Relaxed structures from a DFT study of an adlayer of OH on Si-terminated C49-TiSi2(021) (axes a < c < b)

They can include metastable forms and reference structures, such as a clean host or a free molecule. Learned potentials proposed many of the starting structures, and made any amorphous part.

A slab (H20O20Si60Ti30), relaxed in rev-vdW-DF2 with the first 50 atoms held:
130
Lattice="11.7086 0 0 -1.6479 11.592 0 0 0 25" pbc="T T F"
Si 1.822 2.099 6
Si 10.859 4.418 6
Si 8.188 6.736 6
Si 5.517 9.055 6
Si 2.845 11.373 6
Si 8.806 2.053 6.371
Si 6.135 4.371 6.371
Si 3.464 6.689 6.371
Si 0.793 9.008 6.371
Si 9.83 11.326 6.371
Ti 7.108 0.096 7.026
Ti 4.437 2.414 7.026
Ti 1.766 4.732 7.026
Ti -0.906 7.051 7.026
Ti 8.132 9.369 7.026
Ti 11.299 2.226 7.299
Ti 8.627 4.544 7.299
Ti 5.956 6.863 7.299
Ti 3.285 9.181 7.299
Ti 0.614 11.499 7.299
Si 9.6 0.269 7.954
Si 6.929 2.587 7.954
Si 4.258 4.906 7.954
Si 1.586 7.224 7.954
Si -1.085 9.543 7.954
Si 4.876 0.222 8.325
Si 2.205 2.541 8.325
Si -0.466 4.859 8.325
Si 8.571 7.177 8.325
Si 5.9 9.496 8.325
Si 0.732 0.844 9.162
Si 9.77 3.162 9.162
Si 7.098 5.481 9.162
Si 4.427 7.799 9.162
Si 1.756 10.117 9.162
Si 7.717 0.797 9.533
Si 5.045 3.115 9.533
Si 2.374 5.434 9.533
Si -0.297 7.752 9.533
Si 8.74 10.07 9.533
Ti 3.347 1.158 10.188
Ti 0.676 3.477 10.188
Ti 9.713 5.795 10.188
Ti 7.042 8.114 10.188
Ti 4.371 10.432 10.188
Ti 10.209 0.97 10.46
Ti 7.538 3.289 10.46
Ti 4.866 5.607 10.46
Ti 2.195 7.926 10.46
Ti -0.476 10.244 10.46
Si 5.839 1.388 11.133
Si 3.172 3.641 11.088
Si 0.481 5.988 11.117
Si 6.89 10.588 11.121
Si 9.561 8.286 11.169
Si 10.158 3.604 11.426
Si 1.128 1.236 11.481
Si 4.826 8.189 11.474
Si 2.107 10.59 11.473
Si 7.443 5.945 11.569
Si 8.702 1.936 12.267
Si 0.699 8.901 12.328
Si 3.361 6.601 12.404
Si 9.726 11.199 12.389
Si 6.066 4.251 12.464
Si 1.266 4.193 12.737
Si 4.995 11.181 12.666
Si 3.963 1.83 12.832
Si 7.66 8.815 12.768
Si 10.18 6.485 12.976
Ti 11.208 2.142 13.184
Ti 3.272 9.217 13.207
Ti 8.624 4.413 13.262
Ti 3.735 4.354 13.446
Ti 0.562 11.422 13.429
Ti 1.101 6.717 13.533
Ti 5.784 6.806 13.532
Ti 7.459 11.431 13.534
Ti 10.259 9.011 13.642
Ti 6.607 2.011 13.714
Si 5.682 9.394 14.124
Si 1.871 2.387 14.188
Si -0.592 4.54 14.168
Si 4.801 0.015 14.349
Si 9.032 2.246 14.687
Si 1.592 9.21 14.91
Si 3.67 7.488 15.027
O 0.176 8.124 15.008
O -0.834 10.856 15.088
Si 11.314 0.594 15.161
O 8.288 5.117 15.212
Si 8.839 6.816 15.199
O 2.273 6.432 15.342
O 3.429 0.428 15.362
O 6.179 3.317 15.438
O 8.3 11.143 15.436
O 5.994 0.661 15.467
Si 5.47 4.899 15.471
O 7.19 7.204 15.505
O 9.197 8.662 15.461
O 3.828 4.341 15.558
H 2.584 5.539 15.631
H 8.489 10.182 15.627
H 6.716 0.028 15.683
H 7.038 8.152 15.745
O 5.958 9.678 15.804
O 1.923 2.807 15.89
O -0.337 4.533 15.898
H 8.5 4.466 15.929
H -0.074 7.681 15.854
H 3.372 3.565 16.008
H -0.45 10.68 15.975
H 0.514 4.065 16.095
H 1.719 11.405 16.135
H 6.101 2.768 16.244
H 9.781 8.652 16.245
H 5.252 9.207 16.326
H 1.437 2.131 16.43
O 9.217 2.753 16.35
H 10.061 3.264 16.422
O 9.903 6.648 16.507
H 10.402 5.795 16.556
O 1.535 9.623 16.573
O 3.963 8.007 16.674
O 0.047 0.998 16.768
O 5.703 5.425 17.047
H 6.433 6.075 17.043
H 2.312 9.252 17.048
H 4.316 7.272 17.218
H 11.005 1.372 17.266

A slab (H24O24Si60Ti30), relaxed in rev-vdW-DF2 with the first 50 atoms held:
138
Lattice="11.7086 0 0 -1.6479 11.592 0 0 0 25" pbc="T T F"
Si 1.822 2.099 6
Si 10.859 4.418 6
Si 8.188 6.736 6
Si 5.517 9.055 6
Si 2.845 11.373 6
Si 8.806 2.053 6.371
Si 6.135 4.371 6.371
Si 3.464 6.689 6.371
Si 0.793 9.008 6.371
Si 9.83 11.326 6.371
Ti 7.108 0.096 7.026
Ti 4.437 2.414 7.026
Ti 1.766 4.732 7.026
Ti -0.906 7.051 7.026
Ti 8.132 9.369 7.026
Ti 11.299 2.226 7.299
Ti 8.627 4.544 7.299
Ti 5.956 6.863 7.299
Ti 3.285 9.181 7.299
Ti 0.614 11.499 7.299
Si 9.6 0.269 7.954
Si 6.929 2.587 7.954
Si 4.258 4.906 7.954
Si 1.586 7.224 7.954
Si -1.085 9.543 7.954
Si 4.876 0.222 8.325
Si 2.205 2.541 8.325
Si -0.466 4.859 8.325
Si 8.571 7.177 8.325
Si 5.9 9.496 8.325
Si 0.732 0.844 9.162
Si 9.77 3.162 9.162
Si 7.098 5.481 9.162
Si 4.427 7.799 9.162
Si 1.756 10.117 9.162
Si 7.717 0.797 9.533
Si 5.045 3.115 9.533
Si 2.374 5.434 9.533
Si -0.297 7.752 9.533
Si 8.74 10.07 9.533
Ti 3.347 1.158 10.188
Ti 0.676 3.477 10.188
Ti 9.713 5.795 10.188
Ti 7.042 8.114 10.188
Ti 4.371 10.432 10.188
Ti 10.209 0.97 10.46
Ti 7.538 3.289 10.46
Ti 4.866 5.607 10.46
Ti 2.195 7.926 10.46
Ti -0.476 10.244 10.46
Si 3.203 3.606 11.107
Si 0.477 6.039 11.147
Si 5.845 1.305 11.163
Si 9.513 8.31 11.175
Si 6.843 10.585 11.175
Si 1.128 1.282 11.422
Si 10.129 3.628 11.449
Si 7.456 5.936 11.549
Si 4.866 8.236 11.51
Si 2.143 10.58 11.546
Si 8.742 1.926 12.313
Si 3.414 6.594 12.344
Si 9.739 11.247 12.365
Si 6.073 4.244 12.474
Si 1.287 4.207 12.619
Si 0.68 9.009 12.587
Si 7.557 8.715 12.679
Si 4.946 11.064 12.72
Si 10.33 6.547 12.786
Si 3.987 1.775 12.869
Ti 11.304 2.176 13.165
Ti 3.316 9.141 13.303
Ti 0.491 11.544 13.264
Ti 8.64 4.579 13.359
Ti 3.703 4.375 13.478
Ti 6.614 1.962 13.617
Ti 1.214 6.653 13.64
Ti 5.835 6.719 13.586
Ti 7.498 11.315 13.593
Ti 9.991 9.096 13.681
Si 1.947 2.499 14.13
Si -0.559 4.607 14.117
Si 9.453 2.499 14.748
Si 5.565 8.866 14.808
O 8.328 1.177 14.989
O 2.508 5.489 14.97
O 2.717 7.941 14.951
Si 0.005 0.738 15.14
O 9.146 10.825 15.091
Si 3.84 6.63 15.185
O 6.647 10.17 15.202
O 1.613 0.05 15.299
Si 7.611 6.98 15.307
O 8.834 8.174 15.269
O 3.093 10.595 15.317
Si 5.342 0.626 15.422
O 6.83 3.292 15.389
O 4.413 3.916 15.413
Si 5.889 4.771 15.419
O 8.592 5.546 15.385
H 2.289 4.813 15.66
O 0.473 7.107 15.655
O 2.051 2.857 15.827
O -0.477 4.846 15.846
H 9.48 5.599 15.815
H 2.203 8.19 15.76
Si -0.23 8.648 15.787
H 7.92 0.982 15.881
H 4.363 3.05 15.907
H 3.697 10.028 15.902
H 8.787 10.46 15.926
H 6.19 10.685 15.911
H 1.723 10.008 16.019
H 0.174 10.989 16.016
H 0.062 6.293 16.072
H 9.163 8.284 16.204
H 3.331 1.53 16.272
H 6.688 2.857 16.257
H 10.796 4.094 16.329
H 1.303 2.488 16.353
O 4.282 1.404 16.489
O 9.566 2.892 16.468
O 4.937 9.056 16.456
O 1.022 9.523 16.541
O 6.595 0.411 16.648
O -0.081 1.139 16.786
H 8.8 3.413 16.776
H 4.505 8.245 16.838
O 3.837 6.684 16.882
H 10.854 1.698 17.017
O 7.359 7.169 17.014
O 5.966 4.971 17.111
H 6.745 7.902 17.216
O 10.482 8.5 17.168
H 4.493 6.041 17.258
H 6.569 5.724 17.352
H 6.293 0.225 17.556
H -0.835 8.701 18.033

A slab (H24O24Si60Ti30), relaxed in rev-vdW-DF2 with the first 50 atoms held:
138
Lattice="11.7086 0 0 -1.6479 11.592 0 0 0 25" pbc="T T F"
Si 1.822 2.099 6
Si 10.859 4.418 6
Si 8.188 6.736 6
Si 5.517 9.055 6
Si 2.845 11.373 6
Si 8.806 2.053 6.371
Si 6.135 4.371 6.371
Si 3.464 6.689 6.371
Si 0.793 9.008 6.371
Si 9.83 11.326 6.371
Ti 7.108 0.096 7.026
Ti 4.437 2.414 7.026
Ti 1.766 4.732 7.026
Ti -0.906 7.051 7.026
Ti 8.132 9.369 7.026
Ti 11.299 2.226 7.299
Ti 8.627 4.544 7.299
Ti 5.956 6.863 7.299
Ti 3.285 9.181 7.299
Ti 0.614 11.499 7.299
Si 9.6 0.269 7.954
Si 6.929 2.587 7.954
Si 4.258 4.906 7.954
Si 1.586 7.224 7.954
Si -1.085 9.543 7.954
Si 4.876 0.222 8.325
Si 2.205 2.541 8.325
Si -0.466 4.859 8.325
Si 8.571 7.177 8.325
Si 5.9 9.496 8.325
Si 0.732 0.844 9.162
Si 9.77 3.162 9.162
Si 7.098 5.481 9.162
Si 4.427 7.799 9.162
Si 1.756 10.117 9.162
Si 7.717 0.797 9.533
Si 5.045 3.115 9.533
Si 2.374 5.434 9.533
Si -0.297 7.752 9.533
Si 8.74 10.07 9.533
Ti 3.347 1.158 10.188
Ti 0.676 3.477 10.188
Ti 9.713 5.795 10.188
Ti 7.042 8.114 10.188
Ti 4.371 10.432 10.188
Ti 10.209 0.97 10.46
Ti 7.538 3.289 10.46
Ti 4.866 5.607 10.46
Ti 2.195 7.926 10.46
Ti -0.476 10.244 10.46
Si 3.19 3.637 11.084
Si 0.461 6.012 11.122
Si 5.849 1.3 11.153
Si 9.519 8.316 11.166
Si 6.852 10.589 11.213
Si 1.118 1.264 11.464
Si 10.105 3.578 11.468
Si 4.864 8.256 11.514
Si 2.138 10.545 11.478
Si 7.511 5.994 11.559
Si 3.394 6.605 12.327
Si 8.705 1.859 12.379
Si 6.06 4.352 12.377
Si 9.779 11.248 12.403
Si 0.705 8.952 12.529
Si 1.272 4.187 12.637
Si 3.924 1.836 12.738
Si 10.318 6.514 12.748
Si 7.579 8.686 12.685
Si 4.99 11.14 12.788
Ti 11.211 2.16 13.292
Ti 8.579 4.491 13.319
Ti 3.294 9.187 13.31
Ti 0.649 11.468 13.326
Ti 3.735 4.396 13.476
Ti 5.835 6.769 13.525
Ti 6.384 2.17 13.551
Ti 1.179 6.645 13.559
Ti 10.074 9.093 13.668
Ti 7.593 11.23 13.66
Si 1.922 2.436 14.096
Si -0.59 4.581 14.124
O 2.583 10.782 14.737
O 7.88 3.03 14.886
O 2.627 5.589 14.911
Si 3.48 7.177 14.893
Si 5.472 8.872 14.868
Si 9.444 2.244 15.09
O 5.045 3.6 15.066
O 6.803 9.954 15.101
O 9.31 10.694 15.074
Si 5.243 0.523 15.205
O 8.63 5.567 15.23
Si 7.655 6.988 15.229
Si 0.102 0.647 15.252
O 8.954 8.112 15.258
O 0.026 11.473 15.376
O 8.783 0.741 15.545
H 2.12 10.258 15.517
O 0.577 7.137 15.564
O 2.218 3.027 15.673
H 4.657 2.972 15.728
H 7.52 3.562 15.707
H 2.349 5.105 15.722
Si 5.595 5.144 15.69
H 9.522 5.618 15.659
Si -0.016 8.734 15.724
O -0.558 4.957 15.828
H 7.841 0.652 15.876
H 9.066 10.287 15.931
H 2.293 0.279 16.027
H 0.094 6.362 15.978
H 6.785 10.372 15.982
H 2.814 2.429 16.186
H 9.316 8.198 16.181
O 4.11 1.279 16.368
H 10.807 4.204 16.382
O 4.651 11.583 16.427
O 1.382 9.409 16.469
O 3.222 7.46 16.601
O 5.242 9.015 16.616
H 4.768 10.606 16.634
O 9.792 2.893 16.679
O 6.784 4.348 16.727
H 2.008 8.669 16.704
O -0.026 0.892 16.901
O 7.351 7.032 16.924
H 4.437 8.482 16.869
O 4.496 5.301 17.021
H 11.086 1.634 17.134
H 7.332 5.067 17.111
H 3.543 6.659 17.098
H 6.659 7.692 17.148
O -1.049 8.64 17.095
H 4.433 1.065 17.263
H 9.037 2.924 17.295
H 4.866 4.847 17.797
H -0.674 8.869 17.961

A slab (H24O24Si60Ti30), relaxed in rev-vdW-DF2 with the first 50 atoms held:
138
Lattice="11.7086 0 0 -1.6479 11.592 0 0 0 25" pbc="T T F"
Si 1.822 2.099 6
Si 10.859 4.418 6
Si 8.188 6.736 6
Si 5.517 9.055 6
Si 2.845 11.373 6
Si 8.806 2.053 6.371
Si 6.135 4.371 6.371
Si 3.464 6.689 6.371
Si 0.793 9.008 6.371
Si 9.83 11.326 6.371
Ti 7.108 0.096 7.026
Ti 4.437 2.414 7.026
Ti 1.766 4.732 7.026
Ti -0.906 7.051 7.026
Ti 8.132 9.369 7.026
Ti 11.299 2.226 7.299
Ti 8.627 4.544 7.299
Ti 5.956 6.863 7.299
Ti 3.285 9.181 7.299
Ti 0.614 11.499 7.299
Si 9.6 0.269 7.954
Si 6.929 2.587 7.954
Si 4.258 4.906 7.954
Si 1.586 7.224 7.954
Si -1.085 9.543 7.954
Si 4.876 0.222 8.325
Si 2.205 2.541 8.325
Si -0.466 4.859 8.325
Si 8.571 7.177 8.325
Si 5.9 9.496 8.325
Si 0.732 0.844 9.162
Si 9.77 3.162 9.162
Si 7.098 5.481 9.162
Si 4.427 7.799 9.162
Si 1.756 10.117 9.162
Si 7.717 0.797 9.533
Si 5.045 3.115 9.533
Si 2.374 5.434 9.533
Si -0.297 7.752 9.533
Si 8.74 10.07 9.533
Ti 3.347 1.158 10.188
Ti 0.676 3.477 10.188
Ti 9.713 5.795 10.188
Ti 7.042 8.114 10.188
Ti 4.371 10.432 10.188
Ti 10.209 0.97 10.46
Ti 7.538 3.289 10.46
Ti 4.866 5.607 10.46
Ti 2.195 7.926 10.46
Ti -0.476 10.244 10.46
Si 5.845 1.298 11.147
Si 3.198 3.603 11.1
Si 0.468 6.038 11.154
Si 9.519 8.31 11.176
Si 6.845 10.588 11.178
Si 1.13 1.281 11.42
Si 10.121 3.634 11.463
Si 4.864 8.239 11.505
Si 2.143 10.575 11.543
Si 7.484 5.935 11.571
Si 8.752 1.935 12.336
Si 3.416 6.595 12.347
Si 6.035 4.26 12.398
Si 9.742 11.244 12.367
Si 1.29 4.204 12.62
Si 0.686 9.004 12.588
Si 7.57 8.73 12.681
Si 4.947 11.064 12.724
Si 10.295 6.535 12.807
Si 3.986 1.764 12.851
Ti 11.322 2.166 13.171
Ti 3.322 9.143 13.3
Ti 0.494 11.541 13.262
Ti 3.723 4.364 13.463
Ti 8.587 4.492 13.454
Ti 6.58 1.961 13.563
Ti 1.213 6.645 13.635
Ti 5.846 6.757 13.564
Ti 7.504 11.325 13.595
Ti 10.004 9.099 13.683
Si 1.974 2.497 14.133
Si -0.567 4.589 14.117
Si 9.559 2.48 14.809
Si 5.572 8.901 14.801
O 8.335 1.236 15.002
O 2.551 5.485 14.965
O 2.738 7.956 14.964
Si 0.036 0.734 15.146
O 7.016 3.514 15.05
O 9.152 10.843 15.099
Si 3.864 6.647 15.166
O 6.645 10.206 15.208
O 1.634 0.032 15.293
Si 5.904 4.861 15.314
Si 7.625 7.017 15.314
O 8.831 8.226 15.28
O 3.099 10.646 15.347
O 4.509 3.89 15.37
Si 5.367 0.676 15.464
O 8.651 5.614 15.455
O 0.495 7.103 15.639
H 2.33 4.83 15.672
O 2.102 2.835 15.835
O -0.403 4.837 15.845
H 9.552 5.734 15.833
H 2.219 8.203 15.771
Si -0.212 8.641 15.789
H 7.927 1.02 15.892
H 4.494 3.059 15.925
H 7.26 3.172 15.936
H 3.703 10.072 15.921
H 8.779 10.474 15.926
H 6.181 10.72 15.915
H 1.734 10.02 16.039
H 0.2 10.986 16.021
H 0.12 6.285 16.079
H 9.174 8.328 16.212
H 3.386 1.639 16.316
H 1.367 2.447 16.367
H 10.964 4.066 16.356
O 4.329 1.453 16.547
O 9.604 2.862 16.537
O 4.952 9.064 16.454
O 1.04 9.513 16.551
O 6.636 0.404 16.655
O -0.015 1.131 16.798
H 9.05 3.616 16.817
H 4.517 8.254 16.829
O 3.876 6.673 16.87
O 6.091 4.925 17.003
O 7.329 7.219 17.01
H 10.931 1.688 17.062
H 4.529 6.032 17.242
H 6.688 7.934 17.194
O -1.197 8.447 17.175
H 6.641 5.705 17.283
H 6.344 0.297 17.579
H -0.827 8.729 18.028

A slab (H24O24Si60Ti30), relaxed in rev-vdW-DF2 with the first 50 atoms held:
138
Lattice="11.7086 0 0 -1.6479 11.592 0 0 0 25" pbc="T T F"
Si 1.822 2.099 6
Si 10.859 4.418 6
Si 8.188 6.736 6
Si 5.517 9.055 6
Si 2.845 11.373 6
Si 8.806 2.053 6.371
Si 6.135 4.371 6.371
Si 3.464 6.689 6.371
Si 0.793 9.008 6.371
Si 9.83 11.326 6.371
Ti 7.108 0.096 7.026
Ti 4.437 2.414 7.026
Ti 1.766 4.732 7.026
Ti -0.906 7.051 7.026
Ti 8.132 9.369 7.026
Ti 11.299 2.226 7.299
Ti 8.627 4.544 7.299
Ti 5.956 6.863 7.299
Ti 3.285 9.181 7.299
Ti 0.614 11.499 7.299
Si 9.6 0.269 7.954
Si 6.929 2.587 7.954
Si 4.258 4.906 7.954
Si 1.586 7.224 7.954
Si -1.085 9.543 7.954
Si 4.876 0.222 8.325
Si 2.205 2.541 8.325
Si -0.466 4.859 8.325
Si 8.571 7.177 8.325
Si 5.9 9.496 8.325
Si 0.732 0.844 9.162
Si 9.77 3.162 9.162
Si 7.098 5.481 9.162
Si 4.427 7.799 9.162
Si 1.756 10.117 9.162
Si 7.717 0.797 9.533
Si 5.045 3.115 9.533
Si 2.374 5.434 9.533
Si -0.297 7.752 9.533
Si 8.74 10.07 9.533
Ti 3.347 1.158 10.188
Ti 0.676 3.477 10.188
Ti 9.713 5.795 10.188
Ti 7.042 8.114 10.188
Ti 4.371 10.432 10.188
Ti 10.209 0.97 10.46
Ti 7.538 3.289 10.46
Ti 4.866 5.607 10.46
Ti 2.195 7.926 10.46
Ti -0.476 10.244 10.46
Si 3.197 3.618 11.091
Si 0.467 6.022 11.132
Si 5.852 1.306 11.15
Si 9.521 8.317 11.18
Si 6.851 10.595 11.208
Si 1.092 1.292 11.43
Si 10.104 3.583 11.463
Si 4.873 8.253 11.525
Si 2.146 10.559 11.529
Si 7.516 5.993 11.564
Si 3.406 6.597 12.319
Si 8.716 1.855 12.382
Si 6.081 4.332 12.373
Si 9.742 11.24 12.375
Si 1.303 4.202 12.624
Si 7.565 8.709 12.69
Si 0.749 9.003 12.667
Si 4.979 11.138 12.738
Si 3.931 1.778 12.765
Si 10.327 6.524 12.77
Ti 0.508 11.54 13.215
Ti 11.249 2.18 13.257
Ti 8.598 4.498 13.329
Ti 3.336 9.184 13.331
Ti 3.773 4.382 13.452
Ti 6.405 2.136 13.569
Ti 1.229 6.629 13.559
Ti 5.871 6.748 13.578
Ti 10.018 9.058 13.693
Ti 7.571 11.244 13.682
Si 1.982 2.493 14.128
Si -0.54 4.592 14.108
Si 3.58 7.05 14.828
O 7.927 3.03 14.875
O 2.66 5.508 14.934
Si 5.72 8.666 15.026
Si 9.526 2.313 15.056
O 5.048 3.535 15.056
O 9.316 10.691 15.1
O 1.741 0.001 15.215
Si 0.131 0.646 15.165
O 6.695 10.056 15.2
O 8.731 5.527 15.261
Si 7.672 6.872 15.296
O 8.835 8.13 15.29
O 3.258 10.439 15.283
Si 5.47 0.541 15.442
O 8.962 0.8 15.547
H 7.548 3.544 15.716
Si 5.617 5.07 15.698
H 9.615 5.614 15.697
O 0.719 7.114 15.672
O 2.272 2.773 15.81
H 4.673 2.93 15.752
O -0.449 4.948 15.817
H 2.542 5.107 15.824
Si -0.147 8.577 15.752
H 8.904 10.373 15.93
H 0.375 10.899 15.907
H 0.226 6.285 15.995
H 3.746 9.916 15.966
H 6.333 10.548 15.973
H 8.102 0.764 16.063
H 1.817 9.789 16.062
H 9.227 8.198 16.207
H 3.482 1.501 16.257
H 1.561 2.396 16.382
H 10.868 4.214 16.375
O 3.207 7.584 16.416
O 4.384 1.214 16.539
O 0.961 9.614 16.527
O 6.699 0.241 16.64
H 2.248 7.454 16.583
O 9.867 2.955 16.662
O 6.812 4.253 16.72
O 5.356 8.784 16.703
O 0.133 1.023 16.814
O 4.521 5.303 16.963
O 7.443 6.844 17.004
H 4.566 8.236 16.957
H 11.105 1.619 17.074
H 7.308 4.992 17.147
O -1.139 8.325 17.128
H 9.09 3.091 17.235
H 6.753 7.481 17.291
H 6.381 0.253 17.561
H 4.753 4.752 17.73
H -0.8 8.654 17.977
